Relaxed surfaces of K2ZnSiSe4 (I-42m)

Miller indices refer to the conventional cell with roughly a = 8.0 Å, c = 6.3 Å. A slab's termination, or an adsorbate's site, needn't be the most stable one. Unless it was free, the lattice is the bulk crystal's, which may come from another functional.

A (110) slab (6 K, 12 Se, 3 Si and 3 Zn atoms), relaxed in r2SCAN+rVV10:
24
Lattice="6.4169 0 0 3.2085 5.6044 0 0 0 32.3732" pbc="T T F"
K 6.483 2.691 8.106
Se 4.641 0.006 8.772
Si 3.205 0.023 10.574
Se 1.743 1.777 10.608
Se 4.953 3.853 10.584
Zn 9.614 5.588 10.581
Se 4.672 0.016 12.344
K 3.208 2.81 13.392
K 6.415 2.818 13.38
Se 1.454 0.011 14.411
Zn 3.202 0.012 16.187
Si 6.412 0.011 16.187
Se 4.953 1.787 16.187
Se 8.159 3.841 16.187
Se 1.454 0.011 17.962
K 3.208 2.81 18.982
K 6.415 2.818 18.993
Se 4.672 0.016 20.03
Si 3.205 0.023 21.799
Se 1.743 1.777 21.766
Se 4.953 3.853 21.789
Zn 9.614 5.588 21.792
Se 4.641 0.006 23.601
K 6.483 2.691 24.268

A (213) slab (12 K, 24 Se, 6 Si and 6 Zn atoms), relaxed in r2SCAN+rVV10 with the first 19 atoms held:
48
Lattice="6.4578 0 0 1.5941 17.0423 0 0 0 26.5906" pbc="T T F"
Se 2.319 2.415 11.443
K 5.62 3.447 11.485
Zn 3.188 11.968 11.485
Si 1.594 0.455 12.401
K 5.62 8.976 12.401
Se 4.006 6.088 12.689
Se 2.319 9.967 12.693
Se 5.785 0.392 12.778
Zn 1.594 5.984 13.317
Se 2.319 13.473 13.274
K 5.62 14.505 13.317
K 4.026 2.992 14.232
Si 1.594 11.513 14.232
Se 2.412 0.104 14.521
Se 0.725 3.982 14.525
Se 5.785 11.451 14.61
Zn 0 0 15.148
Se 0.725 7.489 15.105
K 4.026 8.521 15.148
Se 5.415 14.079 7.513
K 3.65 16.949 7.748
K 0.508 4.271 8.48
Se 5.392 1.023 8.656
Si 4.501 12.91 9.038
Se 3.722 4.749 9.129
Se 2.379 12.371 9.166
K 7.244 9.258 9.271
Se 3.857 8.455 9.727
K 7.345 15.111 10.097
Zn 3.841 0.902 10.328
Si 3.213 6.447 10.502
Se 5.594 12.159 10.83
Se 3.999 15.945 10.92
Se 0.906 6.4 10.991
Si 6.53 5.517 16.049
Se 7.123 15.025 16.316
Se 2.386 11.075 16.373
K 3.827 13.979 16.438
Zn 6.589 10.171 16.519
Se 4.284 5.587 16.577
Se 5.536 1.57 16.89
K 2.242 2.545 17.415
Si 6.152 16.694 17.386
Zn 5.603 6.99 18.077
Se 0.992 5.439 18.182
K 2.325 8.423 18.457
Se 5.528 9.288 18.467
Se 4.404 16.502 18.587

A (201) slab (14 K, 28 Se, 7 Si and 7 Zn atoms), relaxed in r2SCAN+rVV10:
56
Lattice="7.9258 0 0 0 15.084 0 0 0 26.2813" pbc="T T F"
K 7.576 11.048 7.695
Se 6.587 0.742 7.795
K 4.006 3.329 7.902
Se 5.227 8.111 7.93
Se 4.812 12.466 7.988
Se 6.976 4.575 8.128
Zn 4.319 10.321 8.517
Si 7.555 2.56 8.565
Se 2.689 5.686 9.51
K 0.013 7.714 9.715
Se 1.312 12.902 9.66
K 3.964 15.06 9.661
Si 4.014 7.537 9.776
Zn 7.881 14.907 9.757
Se 1.298 2.034 9.924
Se 2.724 9.4 10.133
Se 6.715 10.446 11.146
Se 5.212 2.679 11.278
K 0.035 4.873 11.419
K 4.032 12.348 11.383
Zn 3.962 4.854 11.482
Si 0.032 12.344 11.481
Se 5.288 6.938 11.604
Se 6.683 14.252 11.792
Se 2.734 0.184 12.823
Se 1.297 7.48 12.979
Si 3.982 2.082 13.141
K 7.923 2.082 13.141
Zn 0.039 9.624 13.141
K 4.028 9.624 13.141
Se 1.297 11.769 13.302
Se 2.734 3.981 13.458
Se 6.683 4.997 14.489
Se 5.288 12.31 14.677
Si 0.032 6.905 14.8
Zn 3.962 14.394 14.8
K 4.032 6.901 14.898
K 0.035 14.375 14.863
Se 5.212 1.485 15.003
Se 6.715 8.802 15.135
Se 2.724 9.849 16.148
Se 1.298 2.131 16.357
Zn 7.881 4.342 16.524
Si 4.014 11.711 16.506
K 3.964 4.188 16.621
Se 1.312 6.347 16.621
K 0.013 11.535 16.566
Se 2.689 13.563 16.772
Si 7.555 1.605 17.717
Zn 4.319 8.928 17.764
Se 6.976 14.674 18.154
Se 4.812 6.782 18.294
K 4.006 0.835 18.379
Se 5.227 11.138 18.351
Se 6.587 3.423 18.486
K 7.576 8.201 18.587

A (100) slab (6 K, 12 Se, 3 Si and 3 Zn atoms), relaxed in r2SCAN+rVV10:
24
Lattice="6.4169 0 0 0 7.9258 0 0 0 25.9993" pbc="T T F"
Se 1.769 1.284 7.757
Se 4.648 6.642 7.757
Zn 0 0 8.938
Si 3.208 0 8.985
K 0 3.963 9.028
K 3.208 3.963 9.226
Se 4.685 1.255 10.251
Se 1.732 6.671 10.251
Se 1.456 2.701 11.75
Se 4.961 5.225 11.75
K 0 0 13
K 3.208 0 13
Si 0 3.963 13
Zn 3.208 3.963 13
Se 4.961 2.701 14.249
Se 1.456 5.225 14.249
Se 1.732 1.255 15.748
Se 4.685 6.671 15.748
K 3.208 3.963 16.773
Si 3.208 0 17.014
K 0 3.963 16.971
Zn 0 0 17.061
Se 4.648 1.284 18.242
Se 1.769 6.642 18.242

A (301) slab (10 K, 20 Se, 5 Si and 5 Zn atoms), relaxed in r2SCAN+rVV10 with the first 14 atoms held:
40
Lattice="7.9258 0 0 3.9629 10.4093 0 0 0 27.6561" pbc="T T F"
K 3.963 2.967 11.94
Si 7.926 2.967 11.94
Se 1.257 1.14 12.547
Se 6.669 8.031 12.666
K 3.963 5.934 13.162
Zn 7.926 5.934 13.162
Se 6.669 3.837 13.658
Se 5.22 0.318 13.776
K 3.963 8.901 14.383
Si 7.926 8.901 14.383
Se 9.183 7.074 14.99
Se 2.706 3.555 15.109
Zn 3.963 1.458 15.605
K 7.926 1.458 15.605
K 8.261 1.771 7.485
Se 2.732 6.703 7.745
Se 3.175 2.348 8.576
Zn 3.433 4.591 8.702
Se 5.223 9.313 8.92
K 7.879 6.953 9.354
Si 3.918 7.518 9.499
Se 5.111 5.703 10.202
Se 6.644 2.146 10.263
K 7.903 10.382 10.531
Zn 7.903 0.029 10.721
Se 10.538 8.391 11.201
Se 9.208 4.798 11.414
Se 6.668 9.809 16.133
Se 5.226 6.228 16.301
K 7.949 4.506 16.655
Si 3.962 4.374 16.824
Se 5.285 2.609 17.416
Se 10.719 9.337 17.572
Zn 3.967 7.187 18.142
K 7.983 7.7 18.085
Se 2.687 5.156 18.623
Si 4.445 10.021 18.863
Se 0.919 1.703 19.046
Se 5.309 8.334 19.98
K 3.798 2.441 20.131

A (111) slab (10 K, 20 Se, 5 Si and 5 Zn atoms), relaxed in r2SCAN+rVV10 with the first 16 atoms held:
40
Lattice="10.1978 0 0 -4.0378 9.3644 0 0 0 26.1128" pbc="T T F"
Se -0.125 2.209 11.042
Se 4.082 8.604 11.042
Se 6.285 2.574 11.622
K 3.08 1.328 12.001
Si 8.179 1.328 12.001
Zn 1.061 6.01 12.001
K 6.16 6.01 12.001
Se 3.139 4.643 12.188
Se -1.017 5.25 13.152
Se 0.937 8.22 13.152
Se -2.852 8.584 13.732
K 1.061 2.656 14.112
Zn 6.16 2.656 14.112
Si -0.958 7.338 14.112
K 4.141 7.338 14.112
Se 8.238 1.289 14.299
Se 7.262 1.931 7.705
K 0.298 2.123 7.786
K 4.328 8.25 7.786
Zn 5.467 3.112 8.473
Se 3.141 2.54 9.004
Se 5.072 5.474 9.004
Se -2.246 8.185 9.258
Se 1.266 5.876 9.445
K -1.852 4.772 9.612
K 1.045 9.175 9.612
Si 3.133 4.648 9.89
Zn -3.799 9.207 10.543
Se 4.08 1.859 15.234
Se 6.068 4.882 15.234
Si 4.062 4.036 15.621
Se 2.304 5.193 16.01
Zn -2.905 8.619 16.234
Se -0.884 7.29 16.393
K -1.171 4.094 16.635
K 1.937 8.818 16.635
Se 1.013 1.505 17.306
Se 5.179 7.838 17.306
Si 9.229 0.637 17.728
Se 7.527 1.757 18.372

A (312) slab (12 K, 24 Se, 6 Si and 6 Zn atoms), relaxed in r2SCAN+rVV10 with the first 18 atoms held:
48
Lattice="6.4578 0 0 0.0816 15.8015 0 0 0 27.4109" pbc="T T F"
K 0.838 4.932 11.73
K 4.108 12.832 11.73
Se 0.673 1.693 12.447
Se 4.139 4.115 12.363
Si 4.864 1.963 12.718
Zn 1.676 9.863 12.718
Se 2.545 7.532 12.893
Se 5.722 10.312 13.169
K 5.702 6.894 13.705
K 2.513 14.795 13.705
Se 5.815 13.979 14.338
Se 2.348 11.556 14.422
Zn 3.27 3.925 14.693
Si 0.082 11.826 14.693
Se 4.139 1.594 14.868
Se 0.858 4.374 15.144
K 0.838 0.956 15.681
K 4.108 8.857 15.681
K 4.415 0.899 7.596
Se 3.835 13.488 8.346
Se 1.024 0.374 8.416
Se 5.653 3.615 8.738
Si 2.035 14.314 9.146
Se 2.405 6.468 9.212
Zn 4.71 5.632 9.264
K 5.963 10.523 9.502
K 2.429 3.131 9.566
Se 2.638 10.096 10.409
Se 5.526 7.573 10.522
Zn 6.407 0.127 10.73
Si 3.264 7.908 10.743
Se 0.917 13.543 10.889
Se 4.03 0.457 11.161
Se 1.017 8.024 16.238
Se 3.937 5.571 16.454
Si 1.676 5.873 16.668
Zn 5.048 13.677 16.669
Se 5.853 11.404 16.833
Se 2.585 14.172 17.042
K 5.605 3.014 17.713
Si 3.503 0.071 18.039
K 2.398 10.914 18.107
Zn 6.221 7.714 18.291
Se 5.716 15.437 18.342
Se 2.558 1.947 18.498
Se 0.857 5.531 18.793
Se 4.508 8.795 19.275
K 3.848 5.835 19.891

A (211) slab (8 K, 16 Se, 4 Si and 4 Zn atoms), relaxed in r2SCAN+rVV10 with the first 16 atoms held:
32
Lattice="6.4578 0 0 1.6756 10.0592 0 0 0 26.4193" pbc="T T F"
Zn 0 0 10.883
K 0.838 5.03 10.883
Se 4.046 0.528 11.237
Se 2.545 7.808 11.512
Se 4.139 4.353 11.663
Se 0.673 1.995 12.221
Si 4.864 2.312 12.434
K 5.702 7.342 12.434
Zn 3.27 4.625 13.985
K 4.108 9.654 13.985
Se 0.858 5.153 14.34
Se 4.139 2.373 14.615
Se 7.409 8.978 14.766
Se 3.943 6.619 15.324
K 0.838 1.907 15.537
Si 1.676 6.937 15.537
K 4.469 0.137 7.621
Se 2.418 6.049 8.138
Se 5.637 3.15 8.321
Zn 4.713 5.228 8.357
Se 2.697 9.844 8.612
K 2.395 2.72 9.063
Se 5.557 7.401 9.194
Si 3.305 7.759 9.324
K 5.656 4.3 16.944
Zn 6.667 9.228 17.062
Se 4.21 9.821 17.398
Se 7.386 6.983 17.761
Si 3.58 1.603 18.027
Se 2.634 3.53 18.181
Se 5.695 1.174 18.43
K 3.989 6.879 18.653
